Relaxed point defects in LaTeBr (Pnma)

Each is one defect in a periodic cell, named by the atoms that it adds and removes. Nearby atoms may have rearranged, and its site needn't be the most stable one. Unless it was free, the lattice is the bulk crystal's, which may come from another functional.

Se in place of one Br atom (Br15La16SeTe16, charge +1), loosely relaxed in r2SCAN+rVV10:
48
Lattice="0 9.363 7.8825 0 9.363 -7.8825 -11.6741 0 7.8825" pbc="T T T"
Br -1.339 8.13 -4.881
La -3.85 8.277 -3.01
Te -1.43 3.35 -1.083
Br -4.43 5.949 -1.062
Te -1.302 8.272 -1.104
Te -1.311 12.946 -1.1
Br -4.441 10.558 -0.97
La -2.109 15.401 0.825
La -2.02 5.857 0.86
Br -7.176 8.218 1.021
La -1.995 10.619 0.964
Br -7.299 12.935 0.99
Te -10.269 10.539 1.107
La -1.728 1.256 1.285
Te -4.571 1.213 2.749
Te -4.633 5.712 2.723
Br -1.518 8.142 2.836
Te -4.637 15.364 2.758
Br -1.487 13.08 2.861
Br -1.37 3.677 3.026
La -7.888 5.86 2.965
La -7.746 10.596 3.036
Te -4.519 10.578 2.99
La -7.873 15.266 2.957
La -3.967 7.993 4.757
La -3.875 13.113 4.761
La -3.881 3.471 4.875
Br -10.303 5.867 4.928
Br -10.22 10.595 4.936
Te -7.171 3.507 5.012
Br -10.285 15.377 4.958
Te -7.068 17.599 5.008
Te -7.136 8.194 5.054
Te -7.1 12.967 5.076
Te -1.3 8.297 6.498
Br -4.525 5.652 6.787
La -9.753 3.53 6.886
La -9.756 8.224 6.922
La -9.759 12.941 6.927
La -9.505 17.598 6.968
Se -3.495 8.801 7.776
Br -7.321 8.22 8.849
Br -7.341 12.9 8.863
Te -10.463 15.319 8.943
Te -10.457 5.851 8.954
Te -10.45 10.582 8.985
La -7.852 10.556 10.836
Br -10.259 10.476 12.832
